Relaxed structures from a DFT study of hfac adsorbed on Ir(111)

They can include metastable forms and reference structures, such as a clean host or a free molecule. Learned potentials proposed many of the starting structures, and made any amorphous part.

A slab (C5F6HIr150O2), relaxed in rev-vdW-DF2 with the first 100 atoms held:
164
Lattice="13.643 0 0 -6.8215 11.8152 0 0 0 30" pbc="T T F"
Ir 1.364 0.788 6
Ir 4.093 0.788 6
Ir 6.821 0.788 6
Ir 9.55 0.788 6
Ir 12.279 0.788 6
Ir 0 3.151 6
Ir 2.729 3.151 6
Ir 5.457 3.151 6
Ir 8.186 3.151 6
Ir 10.914 3.151 6
Ir -1.364 5.514 6
Ir 1.364 5.514 6
Ir 4.093 5.514 6
Ir 6.822 5.514 6
Ir 9.55 5.514 6
Ir -2.729 7.877 6
Ir 0 7.877 6
Ir 2.729 7.877 6
Ir 5.457 7.877 6
Ir 8.186 7.877 6
Ir -4.093 10.24 6
Ir -1.364 10.24 6
Ir 1.364 10.24 6
Ir 4.093 10.24 6
Ir 6.822 10.24 6
Ir 0 0 8.228
Ir 2.729 0 8.228
Ir 5.457 0 8.228
Ir 8.186 0 8.228
Ir 10.914 0 8.228
Ir -1.364 2.363 8.228
Ir 1.364 2.363 8.228
Ir 4.093 2.363 8.228
Ir 6.822 2.363 8.228
Ir 9.55 2.363 8.228
Ir -2.729 4.726 8.228
Ir 0 4.726 8.228
Ir 2.729 4.726 8.228
Ir 5.457 4.726 8.228
Ir 8.186 4.726 8.228
Ir -4.093 7.089 8.228
Ir -1.364 7.089 8.228
Ir 1.364 7.089 8.228
Ir 4.093 7.089 8.228
Ir 6.821 7.089 8.228
Ir -5.457 9.452 8.228
Ir -2.729 9.452 8.228
Ir 0 9.452 8.228
Ir 2.729 9.452 8.228
Ir 5.457 9.452 8.228
Ir 0 1.575 10.456
Ir 2.729 1.575 10.456
Ir 5.457 1.575 10.456
Ir 8.186 1.575 10.456
Ir 10.914 1.575 10.456
Ir -1.364 3.938 10.456
Ir 1.364 3.938 10.456
Ir 4.093 3.938 10.456
Ir 6.822 3.938 10.456
Ir 9.55 3.938 10.456
Ir -2.729 6.301 10.456
Ir 0 6.301 10.456
Ir 2.729 6.301 10.456
Ir 5.457 6.301 10.456
Ir 8.186 6.301 10.456
Ir -4.093 8.665 10.456
Ir -1.364 8.665 10.456
Ir 1.364 8.665 10.456
Ir 4.093 8.665 10.456
Ir 6.821 8.665 10.456
Ir -5.457 11.027 10.456
Ir -2.729 11.027 10.456
Ir 0 11.027 10.456
Ir 2.729 11.027 10.456
Ir 5.457 11.027 10.456
Ir 1.364 0.788 12.684
Ir 4.093 0.788 12.684
Ir 6.821 0.788 12.684
Ir 9.55 0.788 12.684
Ir 12.279 0.788 12.684
Ir 0 3.151 12.684
Ir 2.729 3.151 12.684
Ir 5.457 3.151 12.684
Ir 8.186 3.151 12.684
Ir 10.914 3.151 12.684
Ir -1.364 5.514 12.684
Ir 1.364 5.514 12.684
Ir 4.093 5.514 12.684
Ir 6.822 5.514 12.684
Ir 9.55 5.514 12.684
Ir -2.729 7.877 12.684
Ir 0 7.877 12.684
Ir 2.729 7.877 12.684
Ir 5.457 7.877 12.684
Ir 8.186 7.877 12.684
Ir -4.093 10.24 12.684
Ir -1.364 10.24 12.684
Ir 1.364 10.24 12.684
Ir 4.093 10.24 12.684
Ir 6.822 10.24 12.684
Ir 0.001 0 14.899
Ir 2.73 0 14.898
Ir 5.463 0.001 14.899
Ir 8.188 0.015 14.93
Ir 10.914 0.004 14.905
Ir 1.365 2.365 14.899
Ir 4.097 2.366 14.891
Ir 6.83 2.366 14.919
Ir 9.537 2.366 14.93
Ir 12.275 2.365 14.898
Ir -0.002 4.726 14.902
Ir 2.736 4.726 14.901
Ir 5.472 4.718 14.923
Ir 8.182 4.715 14.916
Ir 10.901 4.718 14.909
Ir -1.367 7.085 14.9
Ir 1.371 7.087 14.896
Ir 4.106 7.084 14.898
Ir 6.84 7.074 14.933
Ir 9.536 7.076 14.921
Ir -5.454 9.449 14.9
Ir -2.724 9.45 14.895
Ir 5.461 9.448 14.897
Ir 0.007 9.452 14.89
Ir 2.733 9.452 14.896
Ir 8.206 1.544 17.14
Ir 0.003 1.577 17.084
Ir 2.724 1.575 17.082
Ir 5.418 1.56 17.067
Ir 10.939 1.579 17.083
Ir -1.351 3.936 17.082
Ir 1.363 3.939 17.087
Ir 4.074 3.936 17.085
Ir -2.685 6.324 17.069
Ir 0.016 6.305 17.082
Ir 2.731 6.303 17.085
Ir 5.439 6.308 17.082
Ir 8.209 6.344 17.135
Ir -4.078 8.698 17.079
Ir -1.356 8.668 17.082
Ir 1.369 8.664 17.081
Ir 4.095 8.663 17.085
Ir 6.813 8.687 17.081
Ir -5.457 11.031 17.084
Ir -2.726 11.028 17.086
Ir -0.01 11.004 17.076
Ir 2.746 11.001 17.08
Ir 5.461 11.03 17.089
Ir 6.792 3.922 17.176
Ir 9.562 3.959 17.186
C 8.833 4.56 19.111
O 8.647 5.927 19.053
O 7.888 1.546 19.213
C 7.421 3.918 19.248
C 7.336 2.553 19.725
H 6.782 4.593 19.834
F -2.674 4.923 20.143
C 9.791 4.28 20.289
F 10.054 2.958 20.43
F 5.227 2.757 20.78
C 6.477 2.266 20.979
F 6.384 0.957 21.231
F 9.241 4.707 21.453
F 6.997 2.882 22.06

A slab (C5F6HIr150O2), relaxed in rev-vdW-DF2 with the first 100 atoms held:
164
Lattice="13.643 0 0 -6.8215 11.8152 0 0 0 30" pbc="T T F"
Ir 1.364 0.788 6
Ir 4.093 0.788 6
Ir 6.821 0.788 6
Ir 9.55 0.788 6
Ir 12.279 0.788 6
Ir 0 3.151 6
Ir 2.729 3.151 6
Ir 5.457 3.151 6
Ir 8.186 3.151 6
Ir 10.914 3.151 6
Ir -1.364 5.514 6
Ir 1.364 5.514 6
Ir 4.093 5.514 6
Ir 6.822 5.514 6
Ir 9.55 5.514 6
Ir -2.729 7.877 6
Ir 0 7.877 6
Ir 2.729 7.877 6
Ir 5.457 7.877 6
Ir 8.186 7.877 6
Ir -4.093 10.24 6
Ir -1.364 10.24 6
Ir 1.364 10.24 6
Ir 4.093 10.24 6
Ir 6.822 10.24 6
Ir 0 0 8.228
Ir 2.729 0 8.228
Ir 5.457 0 8.228
Ir 8.186 0 8.228
Ir 10.914 0 8.228
Ir -1.364 2.363 8.228
Ir 1.364 2.363 8.228
Ir 4.093 2.363 8.228
Ir 6.822 2.363 8.228
Ir 9.55 2.363 8.228
Ir -2.729 4.726 8.228
Ir 0 4.726 8.228
Ir 2.729 4.726 8.228
Ir 5.457 4.726 8.228
Ir 8.186 4.726 8.228
Ir -4.093 7.089 8.228
Ir -1.364 7.089 8.228
Ir 1.364 7.089 8.228
Ir 4.093 7.089 8.228
Ir 6.821 7.089 8.228
Ir -5.457 9.452 8.228
Ir -2.729 9.452 8.228
Ir 0 9.452 8.228
Ir 2.729 9.452 8.228
Ir 5.457 9.452 8.228
Ir 0 1.575 10.456
Ir 2.729 1.575 10.456
Ir 5.457 1.575 10.456
Ir 8.186 1.575 10.456
Ir 10.914 1.575 10.456
Ir -1.364 3.938 10.456
Ir 1.364 3.938 10.456
Ir 4.093 3.938 10.456
Ir 6.822 3.938 10.456
Ir 9.55 3.938 10.456
Ir -2.729 6.301 10.456
Ir 0 6.301 10.456
Ir 2.729 6.301 10.456
Ir 5.457 6.301 10.456
Ir 8.186 6.301 10.456
Ir -4.093 8.665 10.456
Ir -1.364 8.665 10.456
Ir 1.364 8.665 10.456
Ir 4.093 8.665 10.456
Ir 6.821 8.665 10.456
Ir -5.457 11.027 10.456
Ir -2.729 11.027 10.456
Ir 0 11.027 10.456
Ir 2.729 11.027 10.456
Ir 5.457 11.027 10.456
Ir 1.364 0.788 12.684
Ir 4.093 0.788 12.684
Ir 6.821 0.788 12.684
Ir 9.55 0.788 12.684
Ir 12.279 0.788 12.684
Ir 0 3.151 12.684
Ir 2.729 3.151 12.684
Ir 5.457 3.151 12.684
Ir 8.186 3.151 12.684
Ir 10.914 3.151 12.684
Ir -1.364 5.514 12.684
Ir 1.364 5.514 12.684
Ir 4.093 5.514 12.684
Ir 6.822 5.514 12.684
Ir 9.55 5.514 12.684
Ir -2.729 7.877 12.684
Ir 0 7.877 12.684
Ir 2.729 7.877 12.684
Ir 5.457 7.877 12.684
Ir 8.186 7.877 12.684
Ir -4.093 10.24 12.684
Ir -1.364 10.24 12.684
Ir 1.364 10.24 12.684
Ir 4.093 10.24 12.684
Ir 6.822 10.24 12.684
Ir 5.458 0.033 14.943
Ir 8.18 0.022 14.936
Ir -1.361 2.364 14.89
Ir 1.372 2.363 14.901
Ir 4.103 2.361 14.915
Ir 6.814 2.366 14.909
Ir 9.547 2.36 14.891
Ir 0 4.728 14.891
Ir 2.741 4.716 14.935
Ir 5.434 4.709 14.916
Ir 8.182 4.726 14.897
Ir -4.09 7.086 14.9
Ir -1.367 7.084 14.898
Ir 1.365 7.085 14.895
Ir 4.095 7.087 14.901
Ir 6.821 7.083 14.896
Ir -5.453 9.447 14.895
Ir 5.459 9.45 14.896
Ir -2.722 9.456 14.901
Ir -0.001 9.461 14.902
Ir 2.727 9.451 14.892
Ir -6.816 11.812 14.896
Ir -4.082 11.811 14.894
Ir 4.095 11.811 14.896
Ir 10.885 4.708 14.95
Ir 2.695 1.54 17.061
Ir 8.258 1.531 17.102
Ir 0.008 1.574 17.082
Ir 10.968 1.556 17.067
Ir -1.344 3.934 17.084
Ir 1.338 3.941 17.077
Ir 9.563 3.911 17.139
Ir 4.083 3.955 17.139
Ir 6.831 4.01 17.102
Ir -2.725 6.308 17.089
Ir 0.003 6.3 17.082
Ir 2.717 6.325 17.081
Ir 5.459 6.325 17.076
Ir 8.199 6.338 17.077
Ir -4.084 8.67 17.089
Ir -1.365 8.656 17.087
Ir 1.367 8.661 17.085
Ir 4.094 8.668 17.089
Ir 6.823 8.665 17.082
Ir -5.459 11.014 17.079
Ir -2.732 11.009 17.091
Ir 0.007 11.003 17.087
Ir 2.744 11.002 17.076
Ir 5.465 11.015 17.08
Ir 5.467 1.571 17.32
O 8.553 2.77 18.83
C 7.251 3.325 19.031
O 4.227 3.557 19.129
C 6.272 2.2 19.247
C 4.845 2.382 19.308
H 6.673 1.344 19.803
F 2.762 1.388 19.961
F 8.383 5.172 20.064
C 7.341 4.318 20.205
F 4.576 0.221 20.343
C 4.077 1.476 20.283
F 6.223 5.053 20.349
F 7.537 3.637 21.366
F 4.151 2.006 21.524

A slab (C5F6HIr150O2), relaxed in rev-vdW-DF2 with the first 100 atoms held:
164
Lattice="13.643 0 0 -6.8215 11.8152 0 0 0 30" pbc="T T F"
Ir 1.364 0.788 6
Ir 4.093 0.788 6
Ir 6.821 0.788 6
Ir 9.55 0.788 6
Ir 12.279 0.788 6
Ir 0 3.151 6
Ir 2.729 3.151 6
Ir 5.457 3.151 6
Ir 8.186 3.151 6
Ir 10.914 3.151 6
Ir -1.364 5.514 6
Ir 1.364 5.514 6
Ir 4.093 5.514 6
Ir 6.822 5.514 6
Ir 9.55 5.514 6
Ir -2.729 7.877 6
Ir 0 7.877 6
Ir 2.729 7.877 6
Ir 5.457 7.877 6
Ir 8.186 7.877 6
Ir -4.093 10.24 6
Ir -1.364 10.24 6
Ir 1.364 10.24 6
Ir 4.093 10.24 6
Ir 6.822 10.24 6
Ir 0 0 8.228
Ir 2.729 0 8.228
Ir 5.457 0 8.228
Ir 8.186 0 8.228
Ir 10.914 0 8.228
Ir -1.364 2.363 8.228
Ir 1.364 2.363 8.228
Ir 4.093 2.363 8.228
Ir 6.822 2.363 8.228
Ir 9.55 2.363 8.228
Ir -2.729 4.726 8.228
Ir 0 4.726 8.228
Ir 2.729 4.726 8.228
Ir 5.457 4.726 8.228
Ir 8.186 4.726 8.228
Ir -4.093 7.089 8.228
Ir -1.364 7.089 8.228
Ir 1.364 7.089 8.228
Ir 4.093 7.089 8.228
Ir 6.821 7.089 8.228
Ir -5.457 9.452 8.228
Ir -2.729 9.452 8.228
Ir 0 9.452 8.228
Ir 2.729 9.452 8.228
Ir 5.457 9.452 8.228
Ir 0 1.575 10.456
Ir 2.729 1.575 10.456
Ir 5.457 1.575 10.456
Ir 8.186 1.575 10.456
Ir 10.914 1.575 10.456
Ir -1.364 3.938 10.456
Ir 1.364 3.938 10.456
Ir 4.093 3.938 10.456
Ir 6.822 3.938 10.456
Ir 9.55 3.938 10.456
Ir -2.729 6.301 10.456
Ir 0 6.301 10.456
Ir 2.729 6.301 10.456
Ir 5.457 6.301 10.456
Ir 8.186 6.301 10.456
Ir -4.093 8.665 10.456
Ir -1.364 8.665 10.456
Ir 1.364 8.665 10.456
Ir 4.093 8.665 10.456
Ir 6.821 8.665 10.456
Ir -5.457 11.027 10.456
Ir -2.729 11.027 10.456
Ir 0 11.027 10.456
Ir 2.729 11.027 10.456
Ir 5.457 11.027 10.456
Ir 1.364 0.788 12.684
Ir 4.093 0.788 12.684
Ir 6.821 0.788 12.684
Ir 9.55 0.788 12.684
Ir 12.279 0.788 12.684
Ir 0 3.151 12.684
Ir 2.729 3.151 12.684
Ir 5.457 3.151 12.684
Ir 8.186 3.151 12.684
Ir 10.914 3.151 12.684
Ir -1.364 5.514 12.684
Ir 1.364 5.514 12.684
Ir 4.093 5.514 12.684
Ir 6.822 5.514 12.684
Ir 9.55 5.514 12.684
Ir -2.729 7.877 12.684
Ir 0 7.877 12.684
Ir 2.729 7.877 12.684
Ir 5.457 7.877 12.684
Ir 8.186 7.877 12.684
Ir -4.093 10.24 12.684
Ir -1.364 10.24 12.684
Ir 1.364 10.24 12.684
Ir 4.093 10.24 12.684
Ir 6.822 10.24 12.684
Ir 0 0.003 14.903
Ir 2.727 0 14.9
Ir 10.918 0.004 14.902
Ir -1.37 2.375 14.905
Ir 1.357 2.365 14.9
Ir 4.091 2.363 14.896
Ir 6.828 2.358 14.892
Ir 9.553 2.376 14.921
Ir -0.017 4.718 14.915
Ir 2.724 4.727 14.898
Ir 5.462 4.726 14.9
Ir 8.195 4.721 14.915
Ir 10.905 4.718 14.919
Ir -1.373 7.081 14.907
Ir 1.366 7.088 14.899
Ir 4.105 7.089 14.893
Ir 6.858 7.071 14.947
Ir -5.452 9.447 14.899
Ir -2.726 9.448 14.897
Ir 5.468 9.446 14.897
Ir 0.007 9.451 14.889
Ir 2.739 9.452 14.89
Ir -1.364 11.812 14.894
Ir 1.369 11.813 14.898
Ir 9.556 7.064 14.955
Ir 8.169 1.538 17.079
Ir 10.924 1.538 17.072
Ir -0.002 1.584 17.084
Ir 2.726 1.577 17.081
Ir 5.445 1.563 17.077
Ir 1.368 3.935 17.083
Ir 4.076 3.938 17.083
Ir 6.763 3.91 17.058
Ir 0.054 6.331 17.065
Ir 2.753 6.305 17.085
Ir 5.449 6.301 17.08
Ir -2.657 6.376 17.099
Ir -4.096 8.706 17.081
Ir -1.338 8.706 17.071
Ir 1.381 8.676 17.079
Ir 4.1 8.665 17.081
Ir 6.824 8.679 17.087
Ir -5.458 11.039 17.091
Ir -2.73 11.034 17.084
Ir 0.004 11.027 17.084
Ir 2.734 11.017 17.083
Ir 5.464 11.018 17.087
Ir 9.496 3.853 17.247
Ir -1.358 3.963 17.207
Ir 8.206 6.298 17.177
O -2.185 6.059 19.03
C -2.043 4.697 19.145
C 10.297 3.978 19.242
O 8.624 5.858 19.152
C 8.968 4.572 19.282
H 10.363 2.994 19.717
F 6.685 4.067 19.876
F 8.155 2.481 20.211
C 7.98 3.824 20.203
F 0.109 4.965 20.175
C -1.091 4.363 20.308
F -0.885 3.028 20.415
F 8.161 4.265 21.466
F -1.628 4.783 21.481

A slab (C5F6HIr150O2), relaxed in rev-vdW-DF2 with the first 100 atoms held:
164
Lattice="13.643 0 0 -6.8215 11.8152 0 0 0 30" pbc="T T F"
Ir 1.364 0.788 6
Ir 4.093 0.788 6
Ir 6.821 0.788 6
Ir 9.55 0.788 6
Ir 12.279 0.788 6
Ir 0 3.151 6
Ir 2.729 3.151 6
Ir 5.457 3.151 6
Ir 8.186 3.151 6
Ir 10.914 3.151 6
Ir -1.364 5.514 6
Ir 1.364 5.514 6
Ir 4.093 5.514 6
Ir 6.822 5.514 6
Ir 9.55 5.514 6
Ir -2.729 7.877 6
Ir 0 7.877 6
Ir 2.729 7.877 6
Ir 5.457 7.877 6
Ir 8.186 7.877 6
Ir -4.093 10.24 6
Ir -1.364 10.24 6
Ir 1.364 10.24 6
Ir 4.093 10.24 6
Ir 6.822 10.24 6
Ir 0 0 8.228
Ir 2.729 0 8.228
Ir 5.457 0 8.228
Ir 8.186 0 8.228
Ir 10.914 0 8.228
Ir -1.364 2.363 8.228
Ir 1.364 2.363 8.228
Ir 4.093 2.363 8.228
Ir 6.822 2.363 8.228
Ir 9.55 2.363 8.228
Ir -2.729 4.726 8.228
Ir 0 4.726 8.228
Ir 2.729 4.726 8.228
Ir 5.457 4.726 8.228
Ir 8.186 4.726 8.228
Ir -4.093 7.089 8.228
Ir -1.364 7.089 8.228
Ir 1.364 7.089 8.228
Ir 4.093 7.089 8.228
Ir 6.821 7.089 8.228
Ir -5.457 9.452 8.228
Ir -2.729 9.452 8.228
Ir 0 9.452 8.228
Ir 2.729 9.452 8.228
Ir 5.457 9.452 8.228
Ir 0 1.575 10.456
Ir 2.729 1.575 10.456
Ir 5.457 1.575 10.456
Ir 8.186 1.575 10.456
Ir 10.914 1.575 10.456
Ir -1.364 3.938 10.456
Ir 1.364 3.938 10.456
Ir 4.093 3.938 10.456
Ir 6.822 3.938 10.456
Ir 9.55 3.938 10.456
Ir -2.729 6.301 10.456
Ir 0 6.301 10.456
Ir 2.729 6.301 10.456
Ir 5.457 6.301 10.456
Ir 8.186 6.301 10.456
Ir -4.093 8.665 10.456
Ir -1.364 8.665 10.456
Ir 1.364 8.665 10.456
Ir 4.093 8.665 10.456
Ir 6.821 8.665 10.456
Ir -5.457 11.027 10.456
Ir -2.729 11.027 10.456
Ir 0 11.027 10.456
Ir 2.729 11.027 10.456
Ir 5.457 11.027 10.456
Ir 1.364 0.788 12.684
Ir 4.093 0.788 12.684
Ir 6.821 0.788 12.684
Ir 9.55 0.788 12.684
Ir 12.279 0.788 12.684
Ir 0 3.151 12.684
Ir 2.729 3.151 12.684
Ir 5.457 3.151 12.684
Ir 8.186 3.151 12.684
Ir 10.914 3.151 12.684
Ir -1.364 5.514 12.684
Ir 1.364 5.514 12.684
Ir 4.093 5.514 12.684
Ir 6.822 5.514 12.684
Ir 9.55 5.514 12.684
Ir -2.729 7.877 12.684
Ir 0 7.877 12.684
Ir 2.729 7.877 12.684
Ir 5.457 7.877 12.684
Ir 8.186 7.877 12.684
Ir -4.093 10.24 12.684
Ir -1.364 10.24 12.684
Ir 1.364 10.24 12.684
Ir 4.093 10.24 12.684
Ir 6.822 10.24 12.684
Ir 0.004 0 14.896
Ir 10.922 0 14.89
Ir -1.362 2.378 14.93
Ir 1.364 2.367 14.904
Ir 4.094 2.363 14.899
Ir 6.823 2.363 14.898
Ir 9.556 2.365 14.899
Ir -2.72 4.729 14.919
Ir -0.013 4.729 14.929
Ir 2.725 4.728 14.897
Ir 5.458 4.728 14.899
Ir 8.19 4.729 14.891
Ir -4.078 7.081 14.923
Ir -1.368 7.078 14.916
Ir 1.351 7.081 14.909
Ir 4.091 7.089 14.902
Ir 6.829 7.088 14.901
Ir -5.444 9.447 14.898
Ir -2.71 9.437 14.933
Ir -0.014 9.439 14.921
Ir 2.726 9.448 14.901
Ir 5.464 9.45 14.896
Ir -4.089 11.812 14.897
Ir -1.361 11.812 14.9
Ir 1.368 11.813 14.895
Ir 0.017 1.549 17.08
Ir 2.732 1.578 17.088
Ir 5.457 1.579 17.084
Ir 8.188 1.576 17.086
Ir 10.905 1.552 17.076
Ir -1.344 3.907 17.14
Ir 1.389 3.942 17.083
Ir 4.095 3.94 17.083
Ir 6.817 3.938 17.082
Ir 9.51 3.923 17.067
Ir 2.742 6.299 17.082
Ir 5.456 6.303 17.087
Ir 8.167 6.299 17.085
Ir -4.111 8.671 17.081
Ir -1.341 8.708 17.135
Ir 1.408 8.687 17.069
Ir 4.109 8.668 17.082
Ir 6.824 8.666 17.084
Ir -5.455 11.026 17.085
Ir -2.737 11.049 17.081
Ir 2.737 11.031 17.082
Ir 5.462 11.027 17.081
Ir 0.015 11.062 17.079
Ir -2.758 6.286 17.176
Ir 0.012 6.321 17.184
C -0.713 6.921 19.109
O -0.893 8.29 19.051
O -1.666 3.914 19.213
C -2.126 6.287 19.248
C -2.224 4.922 19.72
H -2.765 6.966 19.829
F 1.42 7.285 20.148
C 0.244 6.635 20.286
F 0.513 5.314 20.418
F 9.377 5.281 20.882
C 10.562 4.632 20.976
F 10.32 3.324 21.117
F -0.311 7.051 21.452
F -2.446 5.078 22.081

A slab (C5F6HIr150O2), relaxed in rev-vdW-DF2 with the first 100 atoms held:
164
Lattice="13.643 0 0 -6.8215 11.8152 0 0 0 30" pbc="T T F"
Ir 1.364 0.788 6
Ir 4.093 0.788 6
Ir 6.821 0.788 6
Ir 9.55 0.788 6
Ir 12.279 0.788 6
Ir 0 3.151 6
Ir 2.729 3.151 6
Ir 5.457 3.151 6
Ir 8.186 3.151 6
Ir 10.914 3.151 6
Ir -1.364 5.514 6
Ir 1.364 5.514 6
Ir 4.093 5.514 6
Ir 6.822 5.514 6
Ir 9.55 5.514 6
Ir -2.729 7.877 6
Ir 0 7.877 6
Ir 2.729 7.877 6
Ir 5.457 7.877 6
Ir 8.186 7.877 6
Ir -4.093 10.24 6
Ir -1.364 10.24 6
Ir 1.364 10.24 6
Ir 4.093 10.24 6
Ir 6.822 10.24 6
Ir 0 0 8.228
Ir 2.729 0 8.228
Ir 5.457 0 8.228
Ir 8.186 0 8.228
Ir 10.914 0 8.228
Ir -1.364 2.363 8.228
Ir 1.364 2.363 8.228
Ir 4.093 2.363 8.228
Ir 6.822 2.363 8.228
Ir 9.55 2.363 8.228
Ir -2.729 4.726 8.228
Ir 0 4.726 8.228
Ir 2.729 4.726 8.228
Ir 5.457 4.726 8.228
Ir 8.186 4.726 8.228
Ir -4.093 7.089 8.228
Ir -1.364 7.089 8.228
Ir 1.364 7.089 8.228
Ir 4.093 7.089 8.228
Ir 6.821 7.089 8.228
Ir -5.457 9.452 8.228
Ir -2.729 9.452 8.228
Ir 0 9.452 8.228
Ir 2.729 9.452 8.228
Ir 5.457 9.452 8.228
Ir 0 1.575 10.456
Ir 2.729 1.575 10.456
Ir 5.457 1.575 10.456
Ir 8.186 1.575 10.456
Ir 10.914 1.575 10.456
Ir -1.364 3.938 10.456
Ir 1.364 3.938 10.456
Ir 4.093 3.938 10.456
Ir 6.822 3.938 10.456
Ir 9.55 3.938 10.456
Ir -2.729 6.301 10.456
Ir 0 6.301 10.456
Ir 2.729 6.301 10.456
Ir 5.457 6.301 10.456
Ir 8.186 6.301 10.456
Ir -4.093 8.665 10.456
Ir -1.364 8.665 10.456
Ir 1.364 8.665 10.456
Ir 4.093 8.665 10.456
Ir 6.821 8.665 10.456
Ir -5.457 11.027 10.456
Ir -2.729 11.027 10.456
Ir 0 11.027 10.456
Ir 2.729 11.027 10.456
Ir 5.457 11.027 10.456
Ir 1.364 0.788 12.684
Ir 4.093 0.788 12.684
Ir 6.821 0.788 12.684
Ir 9.55 0.788 12.684
Ir 12.279 0.788 12.684
Ir 0 3.151 12.684
Ir 2.729 3.151 12.684
Ir 5.457 3.151 12.684
Ir 8.186 3.151 12.684
Ir 10.914 3.151 12.684
Ir -1.364 5.514 12.684
Ir 1.364 5.514 12.684
Ir 4.093 5.514 12.684
Ir 6.822 5.514 12.684
Ir 9.55 5.514 12.684
Ir -2.729 7.877 12.684
Ir 0 7.877 12.684
Ir 2.729 7.877 12.684
Ir 5.457 7.877 12.684
Ir 8.186 7.877 12.684
Ir -4.093 10.24 12.684
Ir -1.364 10.24 12.684
Ir 1.364 10.24 12.684
Ir 4.093 10.24 12.684
Ir 6.822 10.24 12.684
Ir 2.735 0.006 14.892
Ir 5.458 0.009 14.898
Ir 1.369 2.362 14.899
Ir 6.821 2.366 14.898
Ir 9.552 2.358 14.9
Ir 12.279 2.358 14.896
Ir -2.729 4.726 14.894
Ir 0 4.729 14.893
Ir 2.731 4.732 14.914
Ir 8.185 4.726 14.897
Ir -4.089 7.094 14.89
Ir -1.361 7.091 14.897
Ir 1.379 7.081 14.922
Ir 4.082 7.083 14.919
Ir 6.811 7.084 14.908
Ir 2.737 9.438 14.904
Ir 5.444 9.439 14.914
Ir -5.457 9.454 14.899
Ir -2.721 9.458 14.891
Ir 0.008 9.452 14.901
Ir 1.369 11.81 14.903
Ir 4.093 11.805 14.9
Ir 6.821 11.808 14.898
Ir 4.096 2.402 14.95
Ir 5.439 4.741 14.958
Ir -0.01 1.559 17.083
Ir 2.724 1.568 17.084
Ir 5.471 1.57 17.086
Ir 8.196 1.569 17.09
Ir 10.914 1.571 17.081
Ir -1.38 3.934 17.077
Ir 1.309 3.896 17.059
Ir 6.856 3.912 17.078
Ir 9.554 3.935 17.085
Ir -2.727 6.306 17.084
Ir -0.039 6.305 17.076
Ir 5.554 6.33 17.099
Ir 8.234 6.303 17.068
Ir -4.076 8.673 17.078
Ir -1.37 8.674 17.081
Ir 1.34 8.693 17.071
Ir 6.873 8.698 17.064
Ir -5.443 11.047 17.086
Ir -2.723 11.032 17.081
Ir -0.005 11.038 17.088
Ir 2.735 11.02 17.085
Ir 5.457 11.032 17.087
Ir 4.101 3.962 17.183
Ir 2.63 6.295 17.245
Ir 4.116 8.656 17.207
O 5.512 6.877 19.033
C 4.41 7.689 19.148
O 3.91 4.531 19.158
C 3.131 6.927 19.243
C 2.974 5.479 19.283
H 2.313 7.479 19.713
F 1.385 3.763 19.873
C 1.825 5.005 20.2
F 0.752 5.832 20.198
F 5.733 9.404 20.18
C 4.604 8.678 20.311
F 3.559 9.535 20.416
F 2.289 4.942 21.466
F 4.689 8.002 21.484
